Relaxed point defects in In2CaO4 (P4122)

Each is one defect in a periodic cell, named by the atoms that it adds and removes. Nearby atoms may have rearranged, and its site needn't be the most stable one. Unless it was free, the lattice is the bulk crystal's, which may come from another functional.

O in place of one In atom (Ca16In31O65, charge -4, atomic moments summing to 0.9 μB), loosely relaxed in r2SCAN:
112
Lattice="6.5229 6.5229 -9.1988 6.5229 -6.5229 -9.1988 -6.5229 6.5229 -9.1988" pbc="T T T"
In 4.984 6.549 -25.347
O 6.483 4.925 -25.119
O 4.963 6.377 -23.132
O 4.956 3.283 -22.968
O 8.052 3.285 -22.964
In 6.482 4.813 -22.924
In 4.94 8.057 -21.904
O 3.14 5.063 -20.838
O 3.197 8.102 -20.757
O 6.508 4.921 -20.744
Ca 1.633 9.8 -20.694
Ca 8.189 3.254 -20.609
In 4.659 4.76 -19.474
O 1.533 6.675 -18.577
O 2.642 3.728 -18.527
In 6.525 1.516 -18.399
Ca 3.146 1.559 -18.362
Ca 9.905 1.559 -18.435
O 5.069 3.019 -18.45
Ca 3.264 8.134 -18.415
O 1.556 9.68 -18.373
O 4.966 0.011 -18.272
O 7.981 3.02 -18.348
O 4.948 6.533 -18.299
O 11.384 -0.088 -18.244
In 1.535 4.95 -17.308
In 1.582 11.437 -17.246
Ca -1.418 3.293 -16.357
O 6.431 1.473 -16.204
Ca 4.862 3.254 -16.189
O -0.054 8.096 -16.189
O 3.347 -1.602 -16.116
O 9.873 -1.558 -16.12
In 4.847 -0.033 -16.094
O 9.934 1.571 -16.092
O 6.543 4.922 -16.055
O 3.321 5.008 -16.065
In 4.889 6.457 -16.125
O 3.343 8.046 -16.074
O 6.449 -1.577 -16.016
O -0.06 1.532 -16.042
O 3.338 1.512 -16.027
In -1.633 6.564 -16.025
O -0.015 5.107 -15.864
In 8.17 1.586 -15.028
In 1.585 1.551 -14.892
In 1.608 8.079 -14.92
O 5.013 6.383 -13.965
O 4.954 -0.114 -13.943
In 6.567 4.813 -13.875
O 4.949 -3.213 -13.834
O 8.024 -3.219 -13.814
Ca 3.242 -1.689 -13.799
In 6.515 -1.685 -13.834
Ca 9.739 -1.704 -13.836
O 8.048 -0.074 -13.761
O -1.497 3.304 -13.785
O 1.579 3.31 -13.765
O 4.998 3.285 -13.834
O 8.094 3.284 -13.83
Ca -3.212 4.819 -13.763
In 0.012 4.838 -13.765
Ca 3.286 4.834 -13.801
O -1.52 6.449 -13.838
O 1.574 6.408 -13.656
O 1.514 -0.14 -13.635
In 4.92 1.555 -12.679
In 4.942 8.074 -12.708
In -1.643 8.108 -12.569
O 6.542 -1.416 -11.736
O 6.568 4.925 -11.68
In 8.159 0.041 -11.575
O 0.079 4.945 -11.583
O 3.19 8.035 -11.572
O 3.207 -1.515 -11.535
In 1.638 -0.067 -11.475
O 3.185 1.523 -11.525
Ca 1.638 3.221 -11.477
O 3.181 4.921 -11.483
O -3.345 4.966 -11.479
In 1.68 6.49 -11.505
O -3.407 8.094 -11.507
O 0.078 1.492 -11.381
O 6.582 1.574 -11.409
O 0.097 7.996 -11.395
Ca 7.945 -3.229 -11.242
In -1.629 4.88 -10.352
In 4.947 4.915 -10.355
In 4.992 -1.573 -10.292
O -4.858 6.436 -9.356
O 1.579 0.01 -9.302
O 1.562 6.534 -9.327
O 6.524 -2.663 -9.2
In 0.003 1.547 -9.2
Ca 3.264 1.611 -9.183
In 6.524 1.661 -9.2
O -1.522 3.124 -9.242
O 1.527 3.124 -9.159
O 4.971 3.158 -9.226
O 3.885 -2.796 -9.073
O 4.994 0.152 -9.022
In 1.869 -1.761 -8.126
In 1.633 4.88 -8.048
O -0.073 1.492 -7.02
Ca -1.632 3.221 -6.924
Ca 4.895 3.276 -6.906
O 3.387 -1.461 -6.762
O 3.33 1.58 -6.841
In 1.586 1.535 -5.695
O 1.563 -0.147 -4.468
O 0.064 1.532 -2.359
In 1.543 0.026 -2.253

Ca in place of one O atom (Ca17In32O63, charge +2), loosely relaxed in r2SCAN:
112
Lattice="6.5229 6.5229 -9.1988 6.5229 -6.5229 -9.1988 -6.5229 6.5229 -9.1988" pbc="T T T"
O 6.453 5.007 -25.163
O 4.868 6.583 -23.104
O 5.003 3.351 -22.961
O 8.085 3.358 -23.029
In 6.531 4.87 -23
O 3.25 8.092 -20.991
O 6.574 5.047 -20.839
Ca 8.123 3.25 -20.692
O 3.145 4.997 -20.699
In 4.897 4.954 -19.584
O 1.541 6.624 -18.566
Ca 3.187 1.628 -18.534
O 4.872 3.191 -18.538
Ca 9.713 1.629 -18.381
O 1.484 3.204 -18.435
O 7.994 3.16 -18.361
Ca 3.269 8.161 -18.433
O 1.551 9.704 -18.389
O 11.478 0.081 -18.329
In 6.419 1.598 -18.34
O 4.985 6.611 -18.287
In 1.535 4.942 -17.309
In 1.568 11.464 -17.29
In 8.098 4.877 -17.218
In 4.733 0.011 -16.327
O -0.099 1.531 -16.277
Ca 4.638 3.356 -16.308
O 3.302 -1.531 -16.15
In 11.419 -0.02 -16.175
O 3.217 1.573 -16.172
O -0.062 8.047 -16.224
O 9.9 -1.547 -16.117
O 9.905 1.54 -16.062
O 3.237 5.047 -16.133
In 4.826 6.541 -16.097
O 3.331 8.103 -16.115
Ca -1.612 9.777 -16.095
O 6.423 -1.433 -15.983
O 6.37 4.899 -15.998
O -0.086 4.976 -15.98
In 1.535 1.587 -14.982
In 1.61 8.12 -14.946
Ca 6.803 1.593 -14.754
O 5.088 0.082 -14.008
In 9.566 1.657 -14.038
O 8.037 -3.148 -13.871
O 5.107 3.148 -13.94
O 8.124 3.239 -13.858
O -1.514 6.419 -13.919
O 4.936 6.411 -13.934
O 4.939 -3.161 -13.804
In 6.492 -1.659 -13.84
Ca 9.786 -1.693 -13.81
Ca 3.256 -1.589 -13.833
O -1.679 3.166 -13.793
O 1.477 3.29 -13.775
Ca 3.244 4.829 -13.815
In 0.006 4.862 -13.823
In 6.499 4.872 -13.847
O 8.13 0.03 -13.705
O 1.554 6.429 -13.692
O 1.478 -0.036 -13.642
In 4.872 8.119 -12.683
In -1.583 8.105 -12.644
In -1.222 1.567 -12.486
In 4.829 1.584 -12.514
O 6.561 -1.512 -11.684
O 0.06 4.935 -11.679
O 6.559 4.95 -11.692
O -3.405 8.071 -11.651
O -3.395 4.959 -11.55
Ca 8.114 -3.259 -11.55
O 3.195 -1.553 -11.513
In 8.143 -0.031 -11.511
Ca 8.125 3.296 -11.479
O 3.207 4.982 -11.521
In 1.634 6.529 -11.516
O 3.152 8.073 -11.529
In 1.701 -0.054 -11.424
O 6.611 1.541 -11.412
O 3.149 1.551 -11.429
Ca 1.683 3.321 -11.399
O 0.052 8.046 -11.345
O 0.27 1.543 -11.212
In -1.638 4.85 -10.452
In 4.919 -1.597 -10.367
In 4.922 4.933 -10.368
O -5.051 6.581 -9.389
In 6.482 -4.874 -9.268
O 4.937 -3.353 -9.285
O -1.534 3.134 -9.279
O -1.69 6.53 -9.282
O 1.498 6.568 -9.343
O 1.563 0.048 -9.248
In 6.522 1.661 -9.201
O 4.988 3.185 -9.24
O 5.007 0.071 -9.091
In 0.047 1.639 -9.085
Ca 3.26 1.634 -9.12
O 1.563 3.185 -9.079
In 1.608 4.965 -8.01
Ca 4.912 -3.232 -7.008
O -0.109 1.529 -6.959
O 3.348 -1.55 -6.936
In 4.876 0.004 -6.902
Ca -1.65 3.29 -6.935
O 3.362 1.549 -6.813
In 1.592 1.602 -5.741
Ca 3.25 -1.579 -4.635
O 1.495 -0.109 -4.54
In 1.609 -0.009 -2.362
O 0.046 1.528 -2.247

Ca in place of one O atom (Ca17In32O63, charge +4), relaxed in r2SCAN:
112
Lattice="6.5229 6.5229 -9.1988 6.5229 -6.5229 -9.1988 -6.5229 6.5229 -9.1988" pbc="T T T"
O 6.41 5.028 -25.157
O 8.094 3.379 -23.068
O 5.101 6.634 -23.099
O 4.967 3.367 -22.974
In 6.521 4.835 -23.01
Ca 3.272 4.924 -23
In 4.742 8.076 -21.525
O 6.608 4.996 -20.85
Ca 1.657 3.267 -20.703
Ca 8.177 3.26 -20.738
O 3.225 5.012 -20.684
In 1.654 6.46 -20.587
Ca 1.642 9.864 -20.55
O 3.044 8.085 -20.547
In 4.959 4.931 -19.553
Ca 3.321 1.604 -18.588
Ca 9.791 1.641 -18.479
In 6.571 1.659 -18.484
O 4.992 3.151 -18.473
O 11.503 0.077 -18.36
O 8.069 3.208 -18.406
O 1.548 6.557 -18.415
O 5.02 0.086 -18.309
O 1.62 3.121 -18.334
O 5.022 6.608 -18.286
Ca 3.239 8.144 -18.271
In 0.047 8.173 -18.265
O 1.574 9.731 -18.223
In 1.6 4.861 -17.194
O -0.223 1.523 -16.305
O 6.438 1.534 -16.266
In 5.169 -0.152 -16.211
In 11.311 -0.034 -16.224
Ca 5.128 3.414 -16.247
O 9.862 -1.556 -16.109
O 3.389 -1.302 -16.116
O 9.809 1.531 -16.127
O 3.407 4.896 -16.136
In 4.902 6.542 -16.088
O -0.097 8.042 -16.135
O 6.571 -1.643 -15.974
O -0.103 4.932 -15.959
O 6.535 5.048 -15.986
O 3.375 8.064 -15.985
In 8.128 1.575 -14.946
In 1.599 8.116 -14.922
In 0.184 1.635 -14.314
Ca 3.071 1.612 -14.142
O 4.927 0.071 -14.024
O 1.53 3.231 -13.88
O 4.886 3.17 -13.904
O -1.57 6.391 -13.917
O 5.02 6.408 -13.922
O 5.002 -3.157 -13.783
O 8.122 -3.185 -13.815
Ca 3.289 -1.665 -13.801
In 6.57 -1.695 -13.783
O -1.399 3.109 -13.784
O 8.004 3.275 -13.752
In 0.004 4.909 -13.812
Ca 3.279 4.924 -13.822
In 6.546 4.864 -13.808
O 1.506 0.023 -13.727
O 1.548 6.416 -13.706
O 8.01 -0.053 -13.623
In -1.583 8.107 -12.707
In 5.285 1.599 -12.535
O 3.259 1.554 -11.807
O 0.089 4.97 -11.656
O 6.585 4.972 -11.657
O 6.586 -1.515 -11.63
O -3.329 8.067 -11.589
O 3.186 8.07 -11.598
O 3.19 -1.517 -11.503
In 1.658 -0.03 -11.494
Ca 1.656 3.297 -11.473
O -3.305 4.978 -11.495
O 3.194 4.964 -11.512
In 1.675 6.52 -11.535
O 0.106 1.546 -11.445
O 0.094 8.051 -11.441
O 6.742 1.542 -11.206
In 4.924 -1.577 -10.355
In -1.569 4.912 -10.38
In 4.93 4.913 -10.377
O 1.569 0.115 -9.363
O 1.541 6.585 -9.355
O 4.989 -3.347 -9.299
Ca 3.317 1.637 -9.255
O -4.952 6.615 -9.339
In 6.539 -4.875 -9.249
In 0.029 1.664 -9.179
O -1.532 3.174 -9.243
O 1.584 3.158 -9.21
O 5.009 3.175 -9.243
O 5.004 0.077 -9.076
In 1.646 -1.556 -8.106
In 1.674 4.899 -8.118
In -4.944 5.006 -8.001
Ca 4.791 -3.226 -7.039
O -0.067 1.557 -7.01
O 3.32 -1.541 -6.915
In 4.848 -0.007 -6.895
O 3.336 1.539 -6.922
Ca 4.874 3.249 -6.9
Ca -1.633 3.253 -6.895
In 1.625 1.585 -5.749
Ca 3.26 -1.721 -4.605
O 1.58 -0.117 -4.505
In -1.566 1.587 -3.474
In 1.657 0.002 -2.35
O 0.111 1.54 -2.22

Ca in place of one O atom (Ca17In32O63, charge +3, atomic moments summing to 0.6 μB), loosely relaxed in r2SCAN:
112
Lattice="6.5229 6.5229 -9.1988 6.5229 -6.5229 -9.1988 -6.5229 6.5229 -9.1988" pbc="T T T"
O 6.437 5.006 -25.162
O 4.87 6.585 -23.112
O 8.072 3.347 -23.035
O 4.988 3.363 -22.978
In 6.524 4.866 -23.004
O 3.25 8.078 -21.001
O 6.574 5.039 -20.839
Ca 8.145 3.256 -20.718
O 3.155 4.992 -20.7
In 4.903 4.956 -19.582
O 1.545 6.628 -18.564
Ca 3.182 1.639 -18.519
In 6.423 1.633 -18.505
O 4.901 3.175 -18.519
O 4.9 0.066 -18.38
Ca 9.722 1.631 -18.387
O 7.967 3.143 -18.357
O 1.496 3.208 -18.431
Ca 3.268 8.168 -18.425
O 1.545 9.697 -18.399
O 11.482 0.085 -18.334
O 4.987 6.609 -18.286
In 1.528 4.951 -17.306
In 1.525 11.445 -17.298
In 8.095 4.874 -17.21
In 4.654 -0.05 -16.258
O -0.087 1.53 -16.278
Ca 4.647 3.359 -16.292
In 11.42 -0.021 -16.182
O 3.251 1.554 -16.153
O -0.07 8.047 -16.23
O 3.255 -1.583 -16.136
O 9.883 -1.533 -16.129
O 9.895 1.536 -16.066
O 3.242 5.03 -16.138
In 4.824 6.538 -16.093
O 3.332 8.093 -16.113
O 6.398 -1.372 -15.994
O 6.368 4.893 -15.998
O -0.088 4.971 -15.98
In 1.531 1.584 -14.97
In 1.602 8.111 -14.958
Ca 6.8 1.594 -14.752
O 5.074 0.087 -14.025
In 9.586 1.653 -14.039
O 8.031 -3.141 -13.886
O 5.115 3.138 -13.944
O 8.117 3.225 -13.862
O -1.52 6.409 -13.929
O 4.942 6.403 -13.93
O 4.945 -3.159 -13.796
In 6.491 -1.652 -13.84
Ca 9.779 -1.693 -13.823
Ca 3.236 -1.624 -13.81
O -1.668 3.168 -13.788
O 1.482 3.286 -13.771
Ca 3.243 4.829 -13.812
In 0.003 4.857 -13.822
In 6.506 4.865 -13.844
O 8.112 0.042 -13.707
O 1.556 6.416 -13.709
O 1.48 -0.042 -13.635
In -1.608 8.11 -12.7
In 4.884 8.111 -12.681
In -1.214 1.567 -12.485
In 4.824 1.594 -12.511
O 6.563 -1.507 -11.688
O 0.066 4.954 -11.665
O 6.573 4.951 -11.689
Ca 8.117 -3.258 -11.558
O -3.388 8.071 -11.632
O 3.197 -1.55 -11.503
In 8.147 -0.031 -11.501
Ca 8.135 3.299 -11.476
O -3.363 4.972 -11.514
O 3.207 4.985 -11.515
In 1.651 6.527 -11.544
O 3.157 8.073 -11.532
In 1.697 -0.05 -11.415
O 3.146 1.55 -11.427
O 6.613 1.543 -11.427
Ca 1.681 3.321 -11.39
O 0.06 8.054 -11.436
O 0.267 1.546 -11.203
In 4.928 -1.598 -10.363
In -1.608 4.887 -10.414
In 4.932 4.934 -10.372
O -5.034 6.58 -9.377
In 6.489 -4.87 -9.269
O 4.941 -3.355 -9.285
O -1.531 3.159 -9.261
O 1.459 6.604 -9.347
O 1.56 0.043 -9.24
In 6.519 1.658 -9.208
O 4.989 3.187 -9.249
O 5.005 0.071 -9.094
In 0.049 1.644 -9.08
Ca 3.256 1.637 -9.116
O 1.557 3.197 -9.068
In 1.595 4.982 -8.019
Ca 4.916 -3.231 -7.009
O -0.11 1.527 -6.952
O 3.344 -1.561 -6.934
In 4.876 -0.004 -6.907
Ca -1.655 3.269 -6.916
Ca 4.898 3.257 -6.906
O 3.362 1.542 -6.809
In 1.595 1.594 -5.739
Ca 3.254 -1.58 -4.627
O 1.504 -0.113 -4.531
In 1.618 -0.007 -2.356
O 0.056 1.528 -2.246

Ca in place of one In atom (Ca17In31O64, charge -1), relaxed in r2SCAN:
112
Lattice="6.5229 6.5229 -9.1988 6.5229 -6.5229 -9.1988 -6.5229 6.5229 -9.1988" pbc="T T T"
O 6.438 4.974 -25.177
O 4.973 6.436 -23.119
O 4.976 3.332 -22.971
O 8.069 3.316 -23.022
Ca 3.265 4.88 -22.996
In 6.525 4.86 -22.981
O 6.578 4.956 -20.782
Ca 1.644 3.256 -20.695
Ca 8.167 3.263 -20.699
O 3.18 4.977 -20.667
In 1.658 6.523 -20.696
O 3.19 8.066 -20.728
Ca 1.641 9.782 -20.698
In 4.919 4.931 -19.532
O 1.535 6.602 -18.516
Ca 3.266 1.634 -18.395
Ca 9.785 1.646 -18.397
In 6.526 1.658 -18.399
O 1.539 3.185 -18.379
O 4.983 3.183 -18.428
O 8.068 3.19 -18.373
Ca 3.26 8.166 -18.399
O 1.543 9.712 -18.369
O 5.01 0.071 -18.301
O 11.477 0.056 -18.316
O 4.983 6.609 -18.274
In 1.588 4.923 -17.246
O -0.198 1.531 -16.306
O 6.482 1.537 -16.224
O -0.083 8.063 -16.224
O 3.341 -1.558 -16.13
O 9.854 -1.549 -16.125
In 4.88 0.007 -16.109
In 11.382 0.001 -16.116
O 3.461 1.54 -16.15
O 9.838 1.546 -16.075
Ca 4.897 3.256 -16.098
O 3.342 4.983 -16.136
In 4.868 6.524 -16.098
O 3.342 8.07 -16.078
O 6.447 -1.537 -15.977
O -0.087 4.997 -15.987
O 6.454 5 -15.976
Ca 1.591 1.591 -14.952
In 1.592 8.119 -14.96
In 8.118 1.592 -14.938
O 4.998 -0.089 -13.911
O -1.536 6.446 -13.92
O 4.999 6.452 -13.921
O 4.992 -3.194 -13.773
O 8.069 -3.187 -13.828
In 6.525 -1.656 -13.798
Ca 3.261 -1.648 -13.796
O -1.558 3.341 -13.768
O 4.985 3.342 -13.762
O 8.07 3.341 -13.82
Ca -3.258 4.883 -13.8
In 0.007 4.878 -13.789
Ca 3.254 4.893 -13.801
In 6.524 4.868 -13.8
O 8.063 -0.084 -13.674
O 1.54 3.459 -13.749
O 1.538 6.481 -13.674
O 1.533 -0.197 -13.592
In -1.581 1.586 -12.661
In 4.922 1.587 -12.654
In -1.578 8.112 -12.647
In 4.931 8.114 -12.645
O 6.613 -1.537 -11.619
O 0.07 5.009 -11.599
O 6.608 4.983 -11.624
O 3.198 -1.56 -11.453
In 1.649 -0.021 -11.492
O 3.186 1.541 -11.518
Ca 1.633 3.266 -11.504
O -3.341 4.972 -11.474
O 3.183 4.982 -11.472
In -4.865 6.521 -11.498
In 1.657 6.525 -11.5
O -3.335 8.064 -11.543
O 3.188 8.069 -11.525
O 0.071 1.532 -11.369
O 6.601 1.534 -11.382
O 0.085 8.066 -11.378
In 4.942 -1.58 -10.35
In 4.93 4.918 -10.366
In -1.595 4.928 -10.35
O 1.534 0.085 -9.314
O -4.991 6.595 -9.329
O 1.543 6.609 -9.322
In 6.5 -4.874 -9.209
O 4.963 -3.325 -9.247
Ca 3.256 1.646 -9.202
In -0.002 1.66 -9.2
In 6.523 1.658 -9.201
O -1.549 3.182 -9.225
O 1.541 3.189 -9.158
O 4.978 3.18 -9.23
O 4.986 0.09 -9.08
In 1.59 -1.59 -8.055
In 1.589 4.945 -8.054
In -4.935 4.94 -8.04
O -0.078 1.538 -7.019
Ca 4.875 -3.261 -6.904
O 3.329 -1.533 -6.927
In 4.867 0.002 -6.9
O 3.335 1.547 -6.871
Ca -1.639 3.265 -6.9
Ca 4.882 3.265 -6.901
In 1.589 1.589 -5.749
O 1.538 -0.079 -4.48
O 0.083 1.534 -2.188

In in place of one O atom (Ca16In33O63, charge +3), loosely relaxed in r2SCAN:
112
Lattice="6.5229 6.5229 -9.1988 6.5229 -6.5229 -9.1988 -6.5229 6.5229 -9.1988" pbc="T T T"
O 6.457 4.999 -25.179
O 8.123 3.37 -23.059
O 5.166 6.645 -23.089
O 5.01 3.382 -22.976
In 6.574 4.84 -23.02
Ca 3.299 4.918 -23.009
In 4.631 8.067 -21.554
O 6.654 5.028 -20.865
Ca 1.684 3.271 -20.742
Ca 8.214 3.271 -20.722
O 3.228 5.048 -20.698
O 2.944 8.075 -20.588
In 4.979 4.949 -19.573
Ca 3.414 1.658 -18.643
O 1.637 0.111 -18.464
O 8.122 0.099 -18.524
O 5.051 3.198 -18.459
O 1.467 6.538 -18.496
In 0.076 1.674 -18.427
In 6.618 1.691 -18.438
Ca 9.849 1.657 -18.424
O 1.655 3.136 -18.368
O 8.14 3.216 -18.396
O 1.504 9.634 -18.38
O 5.062 0.092 -18.307
O 11.602 0.109 -18.283
O 5.006 6.634 -18.33
Ca 3.192 8.099 -18.326
In 1.511 11.365 -17.357
In 1.598 4.877 -17.22
O 6.498 1.574 -16.252
In 5.107 -0.042 -16.174
Ca 4.958 3.317 -16.156
O 3.38 4.973 -16.156
O -0.089 8.051 -16.209
O 9.9 -1.517 -16.12
O 3.239 -1.324 -16.146
In 11.415 -0.006 -16.145
O 0.115 1.463 -16.134
O 9.918 1.542 -16.068
In 4.894 6.542 -16.108
O 3.358 8.088 -16.055
O 6.507 -1.597 -16.021
O 6.469 4.996 -16.012
O -0.078 4.971 -15.95
In 2.365 0.921 -15.812
In 1.6 8.132 -14.969
In 8.158 1.598 -14.944
O 5.023 -0.076 -14.01
In 0.326 1.76 -13.986
O 8.132 -3.17 -13.855
O -1.546 6.424 -13.918
O 5.013 6.436 -13.941
O 5.016 -3.196 -13.823
Ca 3.336 -1.666 -13.781
In 6.568 -1.692 -13.826
O 1.588 0.02 -13.818
O 4.995 3.318 -13.842
O 8.088 3.327 -13.813
O 1.513 3.416 -13.767
Ca -3.241 4.845 -13.788
Ca 3.28 4.879 -13.823
In 6.538 4.871 -13.825
In 0.036 4.983 -13.781
O 8.078 -0.077 -13.676
O -1.408 3.139 -13.738
O 1.58 6.493 -13.682
In 4.9 1.589 -12.697
In -1.533 8.128 -12.705
O 6.587 -1.601 -11.65
O 0.082 1.558 -11.58
O 3.163 1.556 -11.55
O 0.092 5.035 -11.615
O 6.589 5.034 -11.632
O -3.309 8.058 -11.636
O 3.231 -1.528 -11.505
In 8.066 -0.053 -11.47
In 1.716 -0.013 -11.49
Ca 8.03 3.274 -11.484
O -3.357 4.94 -11.462
O 3.216 5.016 -11.483
In -4.854 6.52 -11.541
In 1.704 6.563 -11.512
O 3.242 8.098 -11.535
O 6.517 1.493 -11.376
Ca 1.694 3.343 -11.44
O 0.117 8.092 -11.411
In -1.584 4.925 -10.378
In 4.939 4.952 -10.352
In 4.954 -1.601 -10.345
O 1.521 0.103 -9.348
O -1.575 3.147 -9.292
O 5.066 -3.339 -9.211
Ca 3.265 1.648 -9.202
In 6.47 1.605 -9.198
In 0.006 1.668 -9.208
O 1.538 3.182 -9.178
O 4.981 3.205 -9.227
O 4.941 0.052 -9.073
In 1.626 -1.566 -8.062
In 1.664 4.934 -8.086
Ca 4.89 -3.235 -6.952
O -0.081 1.564 -7.032
O 3.354 -1.574 -6.913
In 4.857 -0.008 -6.9
O 3.341 1.536 -6.881
Ca 4.878 3.249 -6.903
Ca -1.65 3.267 -6.937
In 1.597 1.584 -5.757
O 1.569 -0.11 -4.512
In -1.547 1.581 -3.477
O 0.136 1.546 -2.201

In in place of one O atom (Ca16In33O63, charge +5), relaxed in r2SCAN:
112
Lattice="6.5229 6.5229 -9.1988 6.5229 -6.5229 -9.1988 -6.5229 6.5229 -9.1988" pbc="T T T"
O 6.416 5.04 -25.145
O 8.082 3.389 -23.071
O 5.148 6.64 -23.097
O 4.939 3.374 -22.964
In 6.499 4.815 -23.013
Ca 3.272 4.962 -22.997
In 4.806 8.08 -21.503
O 6.613 5.01 -20.871
Ca 1.673 3.267 -20.702
Ca 8.175 3.255 -20.743
O 3.232 5.015 -20.693
In 1.674 6.453 -20.572
O 3.07 8.084 -20.583
Ca 1.659 9.87 -20.533
In 4.96 4.925 -19.553
Ca 3.298 1.606 -18.562
Ca 9.782 1.641 -18.489
In 6.555 1.658 -18.489
O 4.98 3.153 -18.473
O 11.489 0.074 -18.384
O 8.058 3.205 -18.412
O 1.56 6.556 -18.408
O 5.005 0.088 -18.319
O 1.599 3.129 -18.349
O 5.036 6.607 -18.298
Ca 3.251 8.141 -18.286
In 0.056 8.169 -18.236
O 1.583 9.722 -18.217
In 1.595 4.858 -17.196
O -0.251 1.523 -16.354
In 11.308 -0.041 -16.252
O 6.416 1.524 -16.272
In 5.117 -0.141 -16.222
Ca 5.067 3.38 -16.236
O 9.852 -1.542 -16.096
O 3.393 -1.359 -16.141
O 9.814 1.537 -16.124
O 3.397 4.913 -16.138
In 4.893 6.536 -16.104
O -0.106 8.038 -16.114
O 6.544 -1.616 -15.952
O 6.503 5.015 -15.98
O 3.373 8.063 -15.989
O -0.095 4.918 -15.935
In 8.116 1.575 -14.983
In 1.6 8.118 -14.926
In 0.188 1.631 -14.392
O 4.739 0.214 -14.069
O 1.611 3.15 -13.891
O 4.748 3.076 -13.912
O -1.597 6.388 -13.909
O 5.02 6.408 -13.929
O 8.163 -3.194 -13.82
O 5 -3.149 -13.791
In 6.606 -1.766 -13.792
Ca 3.277 -1.669 -13.827
In 3.076 1.648 -13.846
O -1.343 3.11 -13.787
In -0.022 4.938 -13.801
Ca 3.273 4.947 -13.835
In 6.578 4.932 -13.823
O 1.594 0.122 -13.737
O 7.915 3.25 -13.746
O 1.537 6.411 -13.708
O 7.912 -0.024 -13.621
In -1.599 8.109 -12.702
In 5.457 1.589 -12.586
O 6.58 -1.501 -11.653
O 3.336 1.552 -11.73
O 0.097 4.957 -11.663
O 6.582 4.961 -11.68
O -3.329 8.065 -11.567
O 3.182 8.073 -11.613
O 3.188 -1.514 -11.525
O -3.297 4.973 -11.505
O 3.197 4.967 -11.527
In -4.851 6.523 -11.548
In 1.677 6.525 -11.535
In 1.66 -0.049 -11.442
O 0.16 1.544 -11.418
Ca 1.662 3.319 -11.414
O 0.091 8.048 -11.448
O 6.787 1.541 -11.164
In 4.922 -1.568 -10.368
In -1.57 4.915 -10.38
In 4.932 4.901 -10.386
O 1.531 6.583 -9.357
In 6.525 -4.875 -9.283
O 4.976 -3.345 -9.327
O 1.585 0.107 -9.329
O -1.514 3.166 -9.261
O -4.968 6.606 -9.35
Ca 3.338 1.637 -9.237
In 0.048 1.66 -9.157
O 1.597 3.163 -9.172
O 5.025 3.181 -9.228
O 5.017 0.064 -9.062
In 1.63 -1.577 -8.088
In 1.659 4.916 -8.098
In -4.947 5.001 -8.007
Ca 4.79 -3.215 -7.071
O -0.067 1.547 -6.996
O 3.307 -1.552 -6.901
In 4.84 -0.015 -6.887
O 3.348 1.536 -6.921
Ca -1.639 3.249 -6.914
Ca 4.865 3.253 -6.891
In 1.64 1.581 -5.76
Ca 3.258 -1.755 -4.604
O 1.613 -0.113 -4.509
In -1.567 1.59 -3.476
O 0.118 1.539 -2.247

In in place of one O atom (Ca16In33O63, charge +4, atomic moments summing to 0.6 μB), relaxed in r2SCAN:
112
Lattice="6.5229 6.5229 -9.1988 6.5229 -6.5229 -9.1988 -6.5229 6.5229 -9.1988" pbc="T T T"
O 6.409 5.032 -25.156
O 8.085 3.378 -23.064
O 5.143 6.638 -23.109
O 4.955 3.36 -22.975
In 6.512 4.819 -23.02
Ca 3.276 4.937 -23.001
In 4.781 8.082 -21.533
O 6.611 5.007 -20.871
Ca 1.669 3.263 -20.708
Ca 8.173 3.258 -20.734
O 3.239 5.008 -20.69
In 1.675 6.456 -20.582
O 3.073 8.082 -20.563
Ca 1.66 9.862 -20.551
In 4.965 4.925 -19.548
Ca 3.286 1.617 -18.51
Ca 9.777 1.638 -18.48
In 6.551 1.655 -18.469
O 4.982 3.157 -18.462
O 11.487 0.073 -18.376
O 1.583 3.141 -18.357
O 8.058 3.205 -18.411
O 1.559 6.558 -18.411
O 5.001 0.091 -18.297
O 5.031 6.607 -18.29
Ca 3.25 8.149 -18.275
In 0.055 8.17 -18.257
O 1.574 9.727 -18.227
In 1.6 4.859 -17.193
O -0.259 1.525 -16.341
O 6.436 1.533 -16.257
In 5.068 -0.095 -16.176
In 11.299 -0.038 -16.24
Ca 5.048 3.364 -16.216
O 9.85 -1.555 -16.111
O 3.394 -1.405 -16.121
O 9.804 1.532 -16.123
O 3.394 4.927 -16.128
In 4.903 6.535 -16.093
O -0.099 8.041 -16.13
O 6.525 -1.582 -15.961
O 6.503 5.009 -15.982
O 3.382 8.067 -15.985
O -0.104 4.927 -15.95
In 8.113 1.575 -14.952
In 1.606 8.116 -14.928
In 0.214 1.633 -14.381
In 3.106 1.63 -14.155
O 4.905 0.073 -13.962
O 1.583 3.191 -13.873
O 4.87 3.158 -13.853
O -1.578 6.399 -13.916
O 5.026 6.407 -13.922
O 5.012 -3.16 -13.78
O 8.134 -3.18 -13.826
Ca 3.29 -1.68 -13.806
In 6.579 -1.7 -13.787
O -1.355 3.11 -13.799
O 7.998 3.275 -13.751
In -0.005 4.927 -13.81
Ca 3.283 4.932 -13.82
In 6.564 4.883 -13.813
O 1.574 0.076 -13.739
O 1.546 6.415 -13.707
O 8.005 -0.048 -13.618
In -1.595 8.108 -12.688
In 5.317 1.59 -12.506
O 3.257 1.558 -11.88
O 0.091 4.964 -11.662
O 6.593 4.967 -11.662
O 6.596 -1.511 -11.632
O 3.183 8.071 -11.605
O 3.188 -1.515 -11.506
In 1.662 -0.032 -11.491
Ca 1.66 3.304 -11.458
O -3.291 4.974 -11.499
O 3.193 4.968 -11.515
In -4.85 6.522 -11.537
In 1.673 6.523 -11.531
O -3.323 8.064 -11.545
O 0.131 1.545 -11.431
O 0.09 8.05 -11.435
O 6.772 1.54 -11.189
In 4.929 -1.579 -10.365
In -1.565 4.925 -10.364
In 4.933 4.909 -10.385
O 1.576 0.107 -9.36
O 1.529 6.585 -9.356
In 6.523 -4.876 -9.27
O 4.97 -3.348 -9.314
O -1.519 3.171 -9.252
O 5.006 3.164 -9.256
O -4.969 6.605 -9.338
Ca 3.308 1.637 -9.232
In 0.036 1.661 -9.176
O 1.585 3.169 -9.193
O 5.003 0.078 -9.082
In 1.619 -1.571 -8.097
In 1.635 4.918 -8.094
In -4.935 4.999 -7.996
Ca 4.778 -3.219 -7.056
O -0.056 1.544 -7.009
O 3.306 -1.536 -6.916
In 4.844 -0.008 -6.896
O 3.339 1.539 -6.923
Ca -1.618 3.257 -6.902
Ca 4.869 3.252 -6.905
In 1.63 1.584 -5.747
Ca 3.266 -1.728 -4.606
O 1.597 -0.113 -4.502
In -1.564 1.586 -3.474
O 0.117 1.536 -2.233
